Relaxed point defects in La6TeO12 (R-3)

Each is one defect in a periodic cell, named by the atoms that it adds and removes. Nearby atoms may have rearranged, and its site needn't be the most stable one. Unless it was free, the lattice is the bulk crystal's, which may come from another functional.

La in place of one O atom (La19O35Te3, charge +4, atomic moments summing to 0.7 μB), loosely relaxed in r2SCAN:
57
Lattice="0 0 9.9281 5.1769 8.9666 0 -5.1769 8.9666 0" pbc="T T T"
Te 5.05 8.778 0.118
La -1.26 10.151 0.052
La -2.411 6.445 0.154
La 1.57 7.834 0.17
La 0.843 4.098 0.367
O -1.388 4.312 0.699
O -0.776 8.025 0.706
O 2.287 5.719 0.826
O -4.196 10.316 0.864
O 3.464 9.358 1.043
O 0.446 16.324 1.172
O 1.562 11.556 2.233
O -1.136 10.715 2.327
O -0.465 13.502 2.268
O -2.211 6.331 2.559
O 1.369 7.677 2.588
O 0.794 4.007 2.665
La -1.607 4.172 3.083
La -0.816 8.18 3.141
La 2.434 5.613 3.214
Te 0.012 11.947 3.333
La -3.664 10.793 3.42
La 2.707 9.358 3.47
La 0.815 15.619 3.53
O -0.836 2.035 3.87
O -2.993 8.644 4.01
O 3.821 7.299 4.08
O -1.644 12.331 4.321
O 0.451 10.407 4.44
O 1.127 13.128 4.416
O -1.103 4.829 5.475
O 1.686 5.572 5.626
O -0.371 7.516 5.574
O 2.918 9.339 5.91
O 0.838 15.883 5.934
O -3.965 10.62 5.977
La -1.048 2.413 6.091
La -2.596 8.321 6.308
La 3.68 7.212 6.476
La -2.232 12.612 6.513
Te 0.04 5.915 6.635
La 0.794 9.7 6.811
La 1.564 13.814 6.832
O -0.767 14.012 7.333
O 2.214 11.608 7.399
O -1.587 10.21 7.452
O 0.453 4.206 7.607
O -1.583 6.273 7.655
O 1.121 7.057 7.763
La -3.799 10.725 8.216
O -3.599 8.475 8.84
O 3.952 7.586 8.955
O 0.841 9.937 9.213
O -2.319 12.25 9.202
O 1.36 13.67 9.245
La 2.346 11.629 9.805
La -0.831 14.15 9.776

La in place of one Te atom (La19O36Te2, charge -3), relaxed in r2SCAN:
57
Lattice="0 0 9.9281 5.1769 8.9666 0 -5.1769 8.9666 0" pbc="T T T"
La 0 17.931 0.001
La 0.823 3.694 0.18
La -2.394 6.401 0.18
La 1.563 7.835 0.179
O -1.387 4.261 0.772
O 2.176 5.635 0.769
O -0.792 8.03 0.77
O 3.112 9.432 1.109
O -3.741 10.52 1.107
O 0.625 15.912 1.11
O -1.064 10.718 2.299
O 1.598 11.655 2.296
O -0.542 13.488 2.295
O 0.773 3.992 2.678
O -2.113 6.296 2.679
O 1.333 7.643 2.675
La -1.547 4.101 3.133
La 2.394 5.575 3.131
La -0.848 8.247 3.131
Te -0.001 11.954 3.341
La 2.747 9.384 3.455
La -3.599 10.86 3.454
La 0.846 15.622 3.456
O -0.792 1.999 3.968
O 3.835 7.277 3.969
O -3.044 8.651 3.966
O 0.516 10.396 4.408
O -1.61 12.287 4.407
O 1.094 13.183 4.405
O -1.095 4.747 5.526
O 1.609 5.643 5.523
O -0.518 7.534 5.522
O 3.042 9.279 5.965
O -3.837 10.655 5.96
O 0.791 15.931 5.962
La -0.848 2.307 6.475
La 3.598 7.071 6.475
La -2.749 8.547 6.474
Te 0 5.976 6.589
La 0.846 9.685 6.799
La -2.395 12.355 6.799
La 1.545 13.829 6.797
O -1.335 10.288 7.255
O 2.111 11.634 7.251
O -0.775 13.939 7.253
O 0.542 4.443 7.636
O -1.599 6.276 7.635
O 1.063 7.214 7.63
O -0.628 2.019 8.821
O 3.738 7.409 8.823
O -3.115 8.499 8.82
O 0.789 9.901 9.159
O -2.179 12.297 9.161
O 1.385 13.67 9.158
La -1.566 10.097 9.751
La 2.389 11.529 9.751
La -0.826 14.236 9.751

La in place of one Te atom (La19O36Te2, charge -2, atomic moments summing to 0.9 μB), loosely relaxed in r2SCAN:
57
Lattice="0 0 9.9281 5.1769 8.9666 0 -5.1769 8.9666 0" pbc="T T T"
La 5.176 8.966 0.001
La 0.828 3.699 0.183
La -2.379 6.379 0.189
La 1.553 7.819 0.167
O -1.386 4.256 0.772
O 2.173 5.637 0.761
O -0.794 8.026 0.758
O 3.154 9.444 1.102
O -3.74 10.501 1.101
O 0.622 15.93 1.105
O -1.065 10.716 2.295
O 1.605 11.635 2.291
O -0.532 13.488 2.287
O 0.779 3.989 2.67
O -2.115 6.294 2.674
O 1.345 7.659 2.658
La -1.545 4.097 3.14
La 2.396 5.575 3.131
La -0.844 8.247 3.13
Te 0.001 11.951 3.339
La 2.753 9.38 3.491
La -3.595 10.862 3.459
La 0.847 15.619 3.465
O -0.79 2 3.979
O 3.832 7.274 3.98
O -3.037 8.649 3.973
O 0.513 10.391 4.407
O -1.606 12.289 4.405
O 1.104 13.177 4.396
O -1.106 4.752 5.535
O 1.604 5.641 5.525
O -0.516 7.538 5.522
O 3.035 9.282 5.957
O -3.835 10.656 5.95
O 0.787 15.93 5.951
La -2.755 8.55 6.439
La -0.85 2.311 6.465
La 3.592 7.068 6.471
Te -0.003 5.979 6.591
La 0.841 9.683 6.8
La -2.397 12.355 6.799
La 1.543 13.833 6.79
O -1.348 10.271 7.273
O 2.113 11.636 7.256
O -0.781 13.943 7.261
O 0.531 4.443 7.643
O -1.606 6.295 7.639
O 1.063 7.215 7.634
O -0.623 2.003 8.825
O 3.738 7.431 8.828
O -3.157 8.487 8.827
O 0.792 9.905 9.172
O -2.173 12.295 9.17
O 1.385 13.675 9.158
La 2.377 11.551 9.741
La -0.828 14.236 9.749
La -1.555 10.112 9.763

Te in place of one O atom (La18O35Te4, charge +2), loosely relaxed in r2SCAN:
57
Lattice="0 0 9.9281 5.1769 8.9666 0 -5.1769 8.9666 0" pbc="T T T"
La -2.328 6.375 0.119
La 0.932 3.803 0.237
La 1.506 7.803 0.159
Te 4.961 8.846 0.357
O -1.335 4.241 0.619
O -0.834 8.038 0.662
O 2.146 5.642 0.779
O 3.369 9.436 1.172
O -4.084 10.133 1.247
O 0.46 16.282 1.2
O -1.139 10.777 2.25
O 1.556 11.647 2.265
O -0.506 13.57 2.362
O -2.195 6.301 2.508
O 0.812 3.942 2.613
O 1.357 7.669 2.582
La -1.544 4.15 3.02
La -0.828 8.258 3.025
La 2.39 5.583 3.22
Te -0.031 11.956 3.359
La 2.686 9.351 3.541
La -3.606 10.817 3.472
La 0.832 15.597 3.56
O -0.823 2.036 3.9
O -2.969 8.628 3.978
O 3.827 7.28 4.082
O 0.456 10.361 4.377
O -1.644 12.279 4.417
O 1.119 13.113 4.461
O -1.045 4.87 5.403
O -0.277 7.524 5.47
O 1.741 5.571 5.624
O 2.978 9.382 5.895
O 0.891 15.923 5.945
La -1.079 2.517 6.099
O -3.871 10.53 6.099
La -2.43 8.35 6.235
La 3.71 7.22 6.531
Te 0.098 5.952 6.582
La 0.854 9.705 6.829
La -2.329 12.436 6.817
La 1.491 13.845 6.833
O -1.339 10.289 7.278
O -0.791 14.06 7.345
O 2.219 11.652 7.417
O 0.466 4.33 7.613
O -1.548 6.32 7.583
O 1.142 7.161 7.692
Te -4.462 10.094 8.018
O -3.289 8.589 8.504
O 3.846 7.591 9.106
O 0.784 9.928 9.231
O 1.349 13.715 9.25
O -2.073 12.348 9.266
La -1.518 10.138 9.728
La 2.206 11.638 9.836
La -0.857 14.239 9.836

Te in place of one O atom (La18O35Te4, charge +4), loosely relaxed in r2SCAN:
57
Lattice="0 0 9.9281 5.1769 8.9666 0 -5.1769 8.9666 0" pbc="T T T"
La 0.785 3.886 0.038
La -2.399 6.449 0.077
La 1.482 7.81 0.148
O -1.356 4.505 0.703
O -0.797 8.053 0.699
O 2.113 5.617 0.792
O 0.494 16.278 0.925
O 3.696 9.151 1.16
O -4.137 10.068 1.161
Te -0.504 1.822 2.106
O -1.008 10.782 2.304
O 1.736 11.594 2.348
O -0.44 13.534 2.265
O 0.696 3.482 2.634
O -2.283 6.39 2.576
O 1.31 7.577 2.623
La -0.863 8.202 3.094
La -1.749 4.391 3.174
La 2.353 5.489 3.17
Te 0.112 12.021 3.348
La 0.721 15.795 3.472
La 2.508 9.192 3.622
La -3.059 10.85 3.701
O 3.661 7.175 4.015
O -2.983 8.647 4.046
O 1.226 13.271 4.343
O 0.502 10.448 4.447
O -1.439 12.43 4.47
O -1.094 4.714 5.501
O 1.603 5.566 5.545
O -0.451 7.531 5.483
O 3.083 9.38 5.837
O -3.834 10.733 5.859
O 0.747 15.93 5.878
La 3.587 7.069 6.442
La -2.759 8.498 6.448
La -0.806 2.292 6.604
Te -0.01 5.974 6.565
La 1.508 13.836 6.78
La 0.849 9.725 6.857
La -2.37 12.396 6.863
O -1.359 10.235 7.349
O 2.214 11.653 7.369
O -0.818 14.022 7.37
O -1.644 6.345 7.58
O 0.439 4.392 7.653
O 1.091 7.159 7.672
O 3.946 7.711 8.819
O -3.552 8.641 8.83
O -0.507 1.491 8.921
O -2.226 12.292 9.246
O 1.344 13.675 9.214
O 0.841 9.954 9.266
La -1.471 10.15 9.75
La 2.345 11.675 9.78
La -0.845 14.196 9.789
Te -0.012 17.756 9.762

Te in place of one O atom (La18O35Te4, charge +6), loosely relaxed in r2SCAN:
57
Lattice="0 0 9.9281 5.1769 8.9666 0 -5.1769 8.9666 0" pbc="T T T"
La 1.516 7.833 0.115
La -2.354 6.427 0.191
O -0.798 8.075 0.706
O 2.055 5.534 0.844
O -1.253 4.252 0.891
O 3.577 9.409 0.999
O -4.03 10.289 0.953
O 0.468 16.434 1.026
O -1.052 10.819 2.158
O 1.639 11.665 2.225
O -0.469 13.592 2.215
O 1.383 7.809 2.563
O -2.23 6.373 2.656
La -0.837 8.28 3.114
La -3.32 10.983 3.059
La -1.753 4.178 3.207
La 2.358 5.717 3.18
La 2.708 9.504 3.202
La 0.713 15.557 3.214
Te 0.024 12.014 3.271
O -0.397 2.34 3.979
O 3.691 7.209 4.024
O -3.007 8.951 4.016
O 0.544 10.455 4.31
O -1.629 12.35 4.268
O 1.111 13.253 4.332
Te -5.048 9.158 4.842
O 1.542 5.585 5.486
O -0.421 7.633 5.54
O -1.212 4.927 5.554
O 3.535 9.421 5.774
O 0.605 16.463 5.801
O -4.086 10.274 6.036
La -0.844 2.671 6.583
Te 0.003 6.05 6.571
La 3.401 7.062 6.558
La -2.499 8.448 6.674
La 0.912 9.792 6.723
La -2.321 12.368 6.7
La 1.494 13.911 6.797
O -1.283 10.305 7.192
O 2.141 11.755 7.212
O -0.822 14.05 7.192
O 0.516 4.452 7.605
O 1.158 7.209 7.626
O -1.545 6.387 7.711
O -0.507 1.652 8.811
O 4.033 7.784 8.839
O -3.53 8.627 8.859
O 0.87 9.925 9.102
O -2.161 12.328 9.075
O 1.367 13.738 9.165
La -1.456 10.154 9.696
La -0.857 14.235 9.739
Te -0.003 0.053 9.845
La 0.809 3.734 9.84
La 2.378 11.599 9.751

Te in place of one O atom (La18O35Te4, charge +8), loosely relaxed in r2SCAN:
57
Lattice="0 0 9.9281 5.1769 8.9666 0 -5.1769 8.9666 0" pbc="T T T"
La -2.303 6.4 0.148
La 1.495 7.827 0.135
O -0.787 8.072 0.77
O -1.236 4.219 0.928
O 2.045 5.504 1.009
O 3.551 9.417 0.982
O -4.036 10.31 0.973
O 0.497 16.402 1.007
O -1.112 10.809 2.207
O 1.555 11.744 2.18
O -0.521 13.621 2.238
O -2.143 6.333 2.676
O 1.383 7.801 2.663
La -3.343 11.025 3.03
La -0.84 8.279 3.133
La 2.562 9.685 3.108
La 0.824 15.495 3.133
La -1.726 4.177 3.188
La 2.536 5.879 3.2
Te -0.027 12.048 3.284
O 4.107 7.885 3.814
O -3.536 8.827 3.793
O -0.475 1.745 3.87
O 0.475 10.496 4.326
O -1.672 12.413 4.269
O 1.128 13.249 4.317
Te 0.033 0.133 4.864
O 1.615 5.711 5.445
O -1.064 4.823 5.465
O -0.491 7.624 5.535
O 0.55 16.476 5.821
O 3.59 9.387 5.865
O -4.049 10.279 5.911
Te 0.025 6.041 6.527
La -0.8 2.623 6.685
La 3.405 7.088 6.741
La 0.876 9.775 6.737
La -2.295 12.368 6.707
La -2.552 8.433 6.753
La 1.503 13.869 6.78
O -1.309 10.28 7.21
O 2.163 11.72 7.213
O -0.8 14.06 7.202
O 0.594 4.458 7.559
O -1.567 6.292 7.641
O 1.113 7.215 7.643
O -0.474 1.634 8.823
O 4.022 7.764 8.896
O -3.528 8.628 8.889
O 0.862 9.902 9.123
O -2.146 12.343 9.099
O 1.391 13.735 9.168
La -1.46 10.161 9.718
La 2.37 11.589 9.731
La 0.835 3.76 9.832
La -0.814 14.207 9.762
Te 0.002 0.049 9.89

Te in place of one O atom (La18O35Te4, charge -2), loosely relaxed in r2SCAN:
57
Lattice="0 0 9.9281 5.1769 8.9666 0 -5.1769 8.9666 0" pbc="T T T"
La -2.249 6.279 0.173
La 1.53 7.832 0.165
La 0.979 3.805 0.274
Te 0.129 17.439 0.353
O -1.321 4.128 0.72
O 2.296 5.67 0.795
O -0.773 8.023 0.765
O 2.996 9.4 0.988
O -3.59 10.648 1.094
O 0.688 15.672 1.158
O 1.604 11.679 2.248
O -1.025 10.716 2.297
O -0.518 13.489 2.353
O -2.083 6.294 2.637
O 0.803 4.056 2.699
O 1.325 7.59 2.665
La -1.533 4.116 3.028
La 2.445 5.586 3.206
La -0.828 8.241 3.154
La 2.729 9.335 3.336
La -3.51 10.872 3.367
Te 0.037 11.946 3.356
La 0.901 15.573 3.558
O -0.785 1.946 3.689
O 3.895 7.271 4.009
O -3.024 8.626 4.038
O 0.558 10.381 4.371
O 1.193 13.151 4.417
O -1.538 12.282 4.455
O -1.085 4.916 5.485
O 1.643 5.741 5.57
O -0.486 7.67 5.564
O -3.898 10.89 5.698
O 2.937 9.32 5.781
La -1.051 2.444 5.926
O 0.785 15.952 5.984
La -2.921 8.698 6.438
La 3.647 7.211 6.5
Te 0.012 6.098 6.605
La 0.776 9.728 6.763
La -2.485 12.429 6.812
La 1.54 13.868 6.836
O 2.147 11.655 7.214
O -1.477 10.262 7.278
O -0.809 14.027 7.274
O -1.599 6.44 7.64
O 1.156 7.329 7.638
O 0.512 4.603 7.702
Te -0.02 1.405 8.399
O 4.122 7.433 9.119
O 0.717 9.937 9.134
O -3.376 8.22 9.226
O -2.102 12.305 9.172
O 1.451 13.607 9.156
La 2.345 11.447 9.738
La -1.649 10.075 9.78
La -0.748 14.076 9.81

Te in place of one O atom (La18O35Te4, charge -4), loosely relaxed in r2SCAN:
57
Lattice="0 0 9.9281 5.1769 8.9666 0 -5.1769 8.9666 0" pbc="T T T"
La -2.265 6.271 0.192
La 1.5 7.822 0.168
La 0.951 3.8 0.297
Te 0.122 17.442 0.35
O -1.358 4.127 0.703
O -0.796 8.037 0.731
O 2.281 5.655 0.765
O 2.939 9.396 0.982
O -3.625 10.6 1.097
O 0.682 15.687 1.145
O 1.598 11.685 2.234
O -1.081 10.708 2.286
O -0.545 13.509 2.331
O -2.072 6.324 2.584
O 1.308 7.533 2.602
O 0.734 4.065 2.658
La -1.605 4.147 3.059
La 2.436 5.516 3.23
La -0.803 8.264 3.174
La 2.707 9.265 3.346
Te -0.001 11.922 3.349
La -3.573 10.894 3.401
La 0.919 15.594 3.578
O -0.839 1.949 3.692
O 3.865 7.228 4.053
O -3.014 8.643 4.068
O 0.63 9.866 4.303
O -2.104 12.46 4.44
O 1.616 13.581 4.473
O -0.957 4.854 5.572
O 1.636 5.829 5.62
O -0.595 7.626 5.623
O 2.965 9.301 5.833
O -3.996 10.797 5.753
La -1.117 2.409 5.911
O 0.745 16.009 6.049
La 3.629 7.193 6.516
La -2.957 8.729 6.45
Te 0.015 6.113 6.658
La 0.748 9.706 6.695
La -2.562 12.455 6.763
La 1.56 13.91 6.811
O -1.492 10.306 7.231
O 2.067 11.658 7.162
O -0.823 13.992 7.242
O -1.599 6.39 7.705
O 1.122 7.398 7.653
O 0.597 4.698 7.817
Te -0.1 1.447 8.436
O 4.114 7.43 9.111
O 0.673 9.951 9.135
O -3.407 8.234 9.202
O -2.115 12.292 9.204
O 1.422 13.598 9.183
La -1.669 10.078 9.771
La 2.291 11.446 9.753
La -0.772 14.067 9.81

Te in place of one O atom (La18O35Te4, charge +3, atomic moments summing to 0.8 μB), loosely relaxed in r2SCAN:
57
Lattice="0 0 9.9281 5.1769 8.9666 0 -5.1769 8.9666 0" pbc="T T T"
La -2.348 6.403 0.14
La 0.926 3.931 0.225
La 1.474 7.812 0.173
Te 4.891 8.773 0.247
O -1.341 4.29 0.644
O -0.832 8.053 0.687
O 2.207 5.692 0.801
O -4.089 10.305 0.94
O 3.361 9.404 1.128
O 0.443 16.3 1.185
O -1.137 10.755 2.259
O 1.559 11.625 2.259
O -0.505 13.547 2.356
O -2.205 6.309 2.537
O 0.808 3.96 2.6
O 1.357 7.684 2.596
La -1.551 4.15 3.044
La -0.825 8.243 3.074
La 2.396 5.587 3.217
La -3.614 10.811 3.329
Te -0.024 11.943 3.36
La 2.698 9.359 3.537
La 0.825 15.593 3.559
O -0.777 2.021 3.91
O -3.001 8.671 3.983
O 3.822 7.282 4.071
O 0.462 10.356 4.387
O -1.669 12.247 4.397
O 1.108 13.104 4.46
O -1.064 4.84 5.429
O -0.303 7.509 5.492
O 1.731 5.565 5.62
O 2.985 9.354 5.923
O 0.874 15.901 5.936
La -1.06 2.472 6.14
La -2.48 8.326 6.261
O -4.034 10.359 6.278
La 3.681 7.174 6.478
Te 0.083 5.934 6.59
La 0.843 9.692 6.819
La -2.286 12.462 6.769
La 1.52 13.828 6.827
O -1.391 10.274 7.291
O -0.784 14.032 7.332
O 2.216 11.634 7.407
O 0.48 4.288 7.592
O -1.556 6.298 7.606
O 1.132 7.118 7.715
Te -4.207 10.321 8.215
O -3.368 8.615 8.578
O 3.853 7.587 9.03
O 0.818 9.933 9.219
O 1.369 13.708 9.244
O -2.074 12.369 9.267
La -1.419 10.183 9.788
La 2.269 11.646 9.822
La -0.831 14.201 9.833

Te in place of one O atom (La18O35Te4, charge +1, atomic moments summing to 0.7 μB), loosely relaxed in r2SCAN:
57
Lattice="0 0 9.9281 5.1769 8.9666 0 -5.1769 8.9666 0" pbc="T T T"
La -2.312 6.386 0.127
La 0.925 3.763 0.215
La 1.528 7.805 0.17
Te 5.04 8.821 0.29
O -1.324 4.196 0.626
O -0.775 8.019 0.723
O 2.146 5.629 0.762
O 3.431 9.423 1.101
O -4.104 10.109 1.228
O 0.431 16.271 1.224
O 1.552 11.636 2.234
O -1.151 10.771 2.268
O -0.496 13.567 2.352
O -2.188 6.311 2.533
O 0.829 3.943 2.604
O 1.371 7.658 2.603
La -1.536 4.15 2.995
La -0.826 8.26 3.081
La 2.403 5.578 3.211
Te -0.019 11.955 3.349
La 2.715 9.351 3.506
La -3.607 10.821 3.5
La 0.851 15.605 3.568
O -0.848 2.046 3.848
O 3.844 7.285 4.074
O -2.957 8.625 4.055
O 0.478 10.366 4.364
O -1.612 12.303 4.425
O 1.149 13.109 4.442
O -1.003 4.918 5.361
O -0.326 7.588 5.511
O 1.743 5.641 5.611
O 2.958 9.391 5.864
O -3.974 10.837 5.918
O 0.867 15.895 5.947
La -1.104 2.585 6.057
La -2.514 8.35 6.376
La 3.713 7.246 6.527
Te 0.098 5.996 6.577
La 0.839 9.704 6.811
La -2.376 12.432 6.815
La 1.453 13.836 6.849
O -1.379 10.257 7.258
O 2.175 11.655 7.402
O -0.808 14.066 7.354
O 0.479 4.411 7.625
O -1.558 6.309 7.566
O 1.135 7.212 7.69
Te -4.546 10.042 7.932
O -3.139 8.335 8.884
O 3.88 7.561 9.095
O 0.775 9.911 9.216
O -2.089 12.309 9.26
O 1.354 13.695 9.255
La -1.552 10.076 9.737
La 2.234 11.603 9.804
La -0.856 14.212 9.832

Te in place of one O atom (La18O35Te4, charge +5, atomic moments summing to 0.8 μB), loosely relaxed in r2SCAN:
57
Lattice="0 0 9.9281 5.1769 8.9666 0 -5.1769 8.9666 0" pbc="T T T"
La -2.386 6.412 0.111
La 1.483 7.817 0.137
O -0.803 8.012 0.693
O -1.366 4.266 0.823
O 2.126 5.629 0.786
O 0.487 16.314 0.951
O 3.692 9.263 1.134
O -4.162 10.123 1.18
Te -0.519 1.926 2.042
O -1.004 10.773 2.284
O -0.42 13.524 2.255
O 1.754 11.576 2.364
O 0.676 3.473 2.594
O -2.272 6.361 2.564
O 1.324 7.601 2.612
La -0.855 8.198 3.095
La 2.358 5.511 3.176
La -1.793 4.398 3.298
Te 0.108 12.006 3.336
La 0.716 15.788 3.477
La 2.513 9.219 3.607
La -3.05 10.847 3.691
O 3.667 7.188 4.004
O -2.989 8.65 4.025
O 0.483 10.429 4.435
O -1.447 12.422 4.449
O 1.203 13.255 4.365
O 1.588 5.572 5.529
O -0.479 7.52 5.489
O -1.111 4.71 5.553
O 3.091 9.396 5.822
O -3.844 10.742 5.837
O 0.751 15.929 5.873
La 3.589 7.082 6.437
La -2.767 8.5 6.446
La -0.808 2.289 6.626
Te -0.004 5.982 6.578
La 0.836 9.709 6.828
La -2.34 12.393 6.834
La 1.51 13.847 6.794
O -1.37 10.232 7.338
O 2.185 11.645 7.368
O -0.813 14.036 7.379
O 0.47 4.397 7.648
O -1.619 6.338 7.627
O 1.109 7.162 7.665
O 3.945 7.732 8.828
O -0.471 1.511 8.927
O -3.529 8.62 8.862
O 0.804 9.922 9.244
O -2.192 12.292 9.243
O 1.366 13.695 9.229
La -1.488 10.121 9.736
La 2.253 11.645 9.746
La -0.833 14.214 9.791
Te -0.004 17.768 9.757
La 0.866 3.921 9.898

Te in place of one O atom (La18O35Te4, charge +7, atomic moments summing to 0.9 μB), loosely relaxed in r2SCAN:
57
Lattice="0 0 9.9281 5.1769 8.9666 0 -5.1769 8.9666 0" pbc="T T T"
La 1.512 7.828 0.13
La -2.32 6.408 0.161
O -0.791 8.073 0.728
O -1.243 4.231 0.9
O 2.059 5.522 0.919
O 3.567 9.411 1.001
O -4.036 10.302 0.978
O 0.488 16.421 1.022
O -1.09 10.822 2.182
O 1.594 11.7 2.199
O -0.493 13.617 2.23
O -2.172 6.337 2.648
O 1.368 7.799 2.602
La -0.847 8.271 3.117
La -3.338 10.982 3.072
La -1.733 4.165 3.19
La 2.457 5.813 3.19
La 2.622 9.598 3.164
La 0.795 15.541 3.179
Te -0.005 12.037 3.274
O -0.508 2.069 3.903
O -3.234 8.826 3.865
O 3.846 7.502 3.974
O 0.508 10.482 4.316
O -1.652 12.385 4.268
O 1.124 13.256 4.317
Te 0.051 0.144 4.866
O -1.127 4.869 5.501
O 1.585 5.655 5.466
O -0.461 7.631 5.535
O 3.555 9.413 5.846
O 0.58 16.478 5.85
O -4.049 10.299 5.928
Te 0.014 6.049 6.545
La -0.817 2.654 6.637
La 3.398 7.071 6.662
La -2.524 8.449 6.716
La 0.898 9.782 6.729
La -2.309 12.371 6.704
La 1.505 13.897 6.786
O -1.291 10.299 7.195
O 2.156 11.74 7.209
O -0.806 14.054 7.195
O 0.558 4.461 7.584
O 1.129 7.216 7.637
O -1.563 6.337 7.665
O -0.484 1.642 8.816
O 4.033 7.778 8.867
O -3.527 8.636 8.875
O 0.87 9.914 9.11
O -2.148 12.337 9.085
O 1.378 13.737 9.163
La -1.457 10.156 9.706
La 2.38 11.596 9.736
La 0.831 3.745 9.844
La -0.836 14.226 9.754
Te 0.003 0.054 9.874

Te in place of one O atom (La18O35Te4, charge -1, atomic moments summing to 0.8 μB), relaxed in r2SCAN:
57
Lattice="0 0 9.9281 5.1769 8.9666 0 -5.1769 8.9666 0" pbc="T T T"
La -2.273 6.319 0.167
La 1.548 7.811 0.159
Te 0.059 17.547 0.229
La 0.974 3.788 0.289
O -1.307 4.149 0.696
O -0.757 8.009 0.748
O 2.269 5.662 0.788
O 3.317 9.278 0.998
O -3.726 10.391 1.117
O 0.495 15.94 1.244
O 1.61 11.618 2.22
O -1.065 10.744 2.277
O -0.454 13.52 2.347
O -2.133 6.3 2.592
O 1.336 7.604 2.636
O 0.819 4.027 2.676
La -1.538 4.125 3.004
La 2.45 5.579 3.215
La -0.833 8.24 3.152
Te 0.044 11.94 3.342
La 2.731 9.318 3.386
La -3.521 10.849 3.406
La 0.892 15.578 3.602
O -0.802 1.953 3.678
O 3.876 7.263 4.045
O -3.001 8.618 4.085
O 0.532 10.358 4.352
O -1.53 12.305 4.439
O 1.233 13.104 4.416
O -1.078 4.939 5.464
O 1.648 5.74 5.578
O -0.474 7.68 5.571
O -3.941 10.959 5.699
O 2.92 9.338 5.785
La -1.097 2.491 5.896
O 0.786 15.93 5.992
La 3.637 7.208 6.502
La -2.858 8.621 6.474
Te 0.017 6.098 6.606
La 0.774 9.727 6.774
La -2.479 12.424 6.82
La 1.51 13.862 6.86
O -1.463 10.261 7.302
O 2.154 11.658 7.273
O -0.81 14.013 7.305
O -1.611 6.439 7.626
O 0.51 4.61 7.718
O 1.141 7.334 7.653
Te 0.122 1.461 8.268
O 4.084 7.461 9.025
O -3.391 8.175 9.142
O 0.775 9.923 9.19
O -2.1 12.289 9.245
O 1.433 13.616 9.218
La 2.375 11.482 9.716
La -1.637 10.051 9.784
La -0.775 14.105 9.816

Te in place of one La atom (La17O36Te4, charge +3), loosely relaxed in r2SCAN:
57
Lattice="0 0 9.9281 5.1769 8.9666 0 -5.1769 8.9666 0" pbc="T T T"
La 0.81 3.775 0.142
La 1.549 7.855 0.127
La -2.379 6.373 0.161
O 2.154 5.664 0.709
O -0.784 8.033 0.68
O -1.378 4.263 0.752
O -4.119 10.242 0.944
O 3.608 9.436 0.979
O 0.486 16.373 1.085
O 1.608 11.555 2.239
O -1.159 10.702 2.276
O -0.53 13.49 2.26
O 0.786 3.865 2.639
O -2.201 6.322 2.59
O 1.421 7.807 2.587
La 2.369 5.596 3.117
La -0.835 8.241 3.125
La -1.576 4.188 3.215
Te -0.002 11.928 3.308
La 2.804 9.387 3.405
La -3.522 10.842 3.402
La 0.812 15.675 3.475
O 3.774 7.341 4.047
O -3.036 8.71 4.069
O 0.566 10.363 4.366
O -1.64 12.229 4.385
O 1.095 13.15 4.357
O -0.952 2.26 4.713
O -1.236 5.159 5.372
O 1.599 5.625 5.525
O -0.391 7.717 5.615
O 0.806 15.817 5.903
O 3.345 9.315 6.234
O -4.196 10.547 6.287
La 3.642 6.965 6.474
La -2.763 8.42 6.49
Te -0.841 1.887 6.594
Te -0.024 6.005 6.568
La 0.748 9.587 6.738
La 1.613 13.801 6.722
La -2.469 12.372 6.798
O -1.396 10.235 7.222
O 2.777 11.714 7.164
O -0.814 13.9 7.295
O 0.357 4.328 7.526
O -1.609 6.406 7.668
O 1.144 7.138 7.678
O -0.55 1.552 8.582
O 4.07 7.704 8.881
O -3.558 8.569 8.862
O 0.833 9.979 9.058
O 1.388 13.594 9.128
O -2.218 12.272 9.178
La -1.543 10.095 9.705
La -0.825 14.155 9.75
La 2.422 11.571 9.787
Te 0.024 17.869 9.898

Te in place of one La atom (La17O36Te4, charge +1), loosely relaxed in r2SCAN:
57
Lattice="0 0 9.9281 5.1769 8.9666 0 -5.1769 8.9666 0" pbc="T T T"
Te 0.008 17.908 0.012
La 1.548 7.83 0.136
La 0.814 3.712 0.163
La -2.394 6.38 0.156
O -1.385 4.25 0.732
O 2.177 5.65 0.719
O -0.794 8.005 0.699
O 3.567 9.333 1.087
O -4.065 10.155 1.103
O 0.478 16.34 1.081
O 1.598 11.574 2.212
O -1.151 10.716 2.267
O -0.526 13.506 2.264
O 0.784 3.889 2.633
O -2.202 6.318 2.6
O 1.377 7.721 2.598
La -1.586 4.173 3.146
La 2.374 5.57 3.134
La -0.846 8.248 3.131
Te 0.003 11.933 3.297
La 2.774 9.356 3.393
La -3.569 10.825 3.451
La 0.806 15.668 3.488
O 3.773 7.303 4.046
O -3.023 8.668 4.047
O -0.912 2.141 4.328
O 0.549 10.353 4.338
O 1.117 13.153 4.34
O -1.619 12.243 4.392
O -1.116 4.947 5.505
O 1.634 5.652 5.55
O -0.451 7.652 5.556
O 0.808 15.832 5.901
O -4.106 10.564 5.997
O 3.41 9.397 6.075
Te -0.843 2.08 6.293
La 3.663 7.042 6.494
La -2.803 8.477 6.485
Te 0.021 6.053 6.609
La 1.625 13.76 6.744
La 0.788 9.694 6.767
La -2.478 12.387 6.819
O 2.221 11.554 7.181
O -1.408 10.247 7.258
O -0.833 13.939 7.305
O 1.178 7.316 7.607
O -1.589 6.437 7.675
O 0.569 4.602 7.761
O -0.475 1.536 8.878
O 4.058 7.713 8.903
O -3.551 8.574 8.901
O 1.393 13.633 9.146
O 0.795 9.93 9.161
O -2.195 12.255 9.208
La -1.545 10.078 9.734
La 2.438 11.519 9.672
La -0.822 14.172 9.749
